Relaxed structures from a DFT study of atomic Zn adsorbed on Rh(111)

They can include metastable forms and reference structures, such as a clean host or a free molecule. Learned potentials proposed many of the starting structures, and made any amorphous part.

A slab (Rh64Zn), relaxed in rev-vdW-DF2 with the first 32 atoms held:
65
Lattice="10.7803 0 0 -5.3901 9.336 0 0 0 22.5" pbc="T T F"
Rh 0 1.556 6
Rh 2.695 1.556 6
Rh 5.39 1.556 6
Rh 8.085 1.556 6
Rh -1.347 3.89 6
Rh 1.347 3.89 6
Rh 4.043 3.89 6
Rh 6.738 3.89 6
Rh -2.695 6.224 6
Rh 0 6.224 6
Rh 2.695 6.224 6
Rh 5.39 6.224 6
Rh -4.043 8.558 6
Rh -1.348 8.558 6
Rh 1.348 8.558 6
Rh 4.043 8.558 6
Rh 1.347 0.778 8.2
Rh 4.043 0.778 8.2
Rh 6.738 0.778 8.2
Rh 9.433 0.778 8.2
Rh 0 3.112 8.2
Rh 2.695 3.112 8.2
Rh 5.39 3.112 8.2
Rh 8.085 3.112 8.2
Rh -1.347 5.446 8.2
Rh 1.347 5.446 8.2
Rh 4.043 5.446 8.2
Rh 6.738 5.446 8.2
Rh -2.695 7.78 8.2
Rh 0 7.78 8.2
Rh 2.695 7.78 8.2
Rh 5.39 7.78 8.2
Rh 2.689 0.003 10.364
Rh 5.386 0.007 10.368
Rh 8.08 0.009 10.365
Rh 10.773 0.006 10.368
Rh 1.339 2.337 10.368
Rh 4.041 2.336 10.366
Rh 6.735 2.338 10.374
Rh 9.425 2.338 10.372
Rh -0.011 4.668 10.365
Rh 2.69 4.67 10.367
Rh 5.391 4.668 10.365
Rh 8.08 4.668 10.374
Rh -1.356 7.003 10.368
Rh 1.341 7.006 10.365
Rh 4.038 7.005 10.367
Rh 6.735 7.002 10.366
Rh -0.003 1.558 12.54
Rh 2.687 1.56 12.531
Rh 5.372 1.558 12.541
Rh 1.347 3.896 12.531
Rh 4.023 3.895 12.531
Rh -2.705 6.239 12.541
Rh -0.004 6.236 12.531
Rh 2.685 6.23 12.531
Rh 5.376 6.238 12.531
Rh -4.05 8.563 12.531
Rh -1.36 8.565 12.531
Rh 1.336 8.555 12.531
Rh 4.037 8.556 12.531
Rh 8.077 1.516 12.554
Rh -1.317 3.917 12.554
Rh 6.687 3.919 12.554
Zn 8.076 3.117 14.518

A slab (Rh64Zn), relaxed in rev-vdW-DF2 with the first 32 atoms held:
65
Lattice="10.7803 0 0 -5.3901 9.336 0 0 0 22.5" pbc="T T F"
Rh 0 1.556 6
Rh 2.695 1.556 6
Rh 5.39 1.556 6
Rh 8.085 1.556 6
Rh -1.347 3.89 6
Rh 1.347 3.89 6
Rh 4.043 3.89 6
Rh 6.738 3.89 6
Rh -2.695 6.224 6
Rh 0 6.224 6
Rh 2.695 6.224 6
Rh 5.39 6.224 6
Rh -4.043 8.558 6
Rh -1.348 8.558 6
Rh 1.348 8.558 6
Rh 4.043 8.558 6
Rh 1.347 0.778 8.2
Rh 4.043 0.778 8.2
Rh 6.738 0.778 8.2
Rh 9.433 0.778 8.2
Rh 0 3.112 8.2
Rh 2.695 3.112 8.2
Rh 5.39 3.112 8.2
Rh 8.085 3.112 8.2
Rh -1.347 5.446 8.2
Rh 1.347 5.446 8.2
Rh 4.043 5.446 8.2
Rh 6.738 5.446 8.2
Rh -2.695 7.78 8.2
Rh 0 7.78 8.2
Rh 2.695 7.78 8.2
Rh 5.39 7.78 8.2
Rh -0.001 0.001 10.37
Rh 8.075 0.001 10.369
Rh -1.353 2.342 10.369
Rh 1.342 2.337 10.367
Rh 4.037 2.337 10.365
Rh 6.731 2.338 10.368
Rh -2.697 4.676 10.368
Rh -0.008 4.676 10.368
Rh 2.689 4.672 10.366
Rh 5.385 4.671 10.365
Rh -4.042 7.005 10.368
Rh -1.353 7.005 10.385
Rh 1.337 7.005 10.368
Rh 4.037 7.005 10.367
Rh -2.697 9.334 10.368
Rh -0.008 9.334 10.368
Rh -0.011 1.563 12.534
Rh 2.682 1.569 12.533
Rh 5.384 1.569 12.533
Rh 8.078 1.56 12.532
Rh -1.357 3.884 12.536
Rh 1.34 3.887 12.533
Rh 4.034 3.895 12.53
Rh 6.724 3.889 12.533
Rh 2.694 6.232 12.533
Rh 5.372 6.229 12.533
Rh -4.063 8.57 12.536
Rh 1.348 8.569 12.536
Rh 4.031 8.563 12.534
Rh -2.752 6.203 12.552
Rh 0.039 6.201 12.553
Rh -1.358 8.618 12.552
Zn -1.355 7.006 14.503
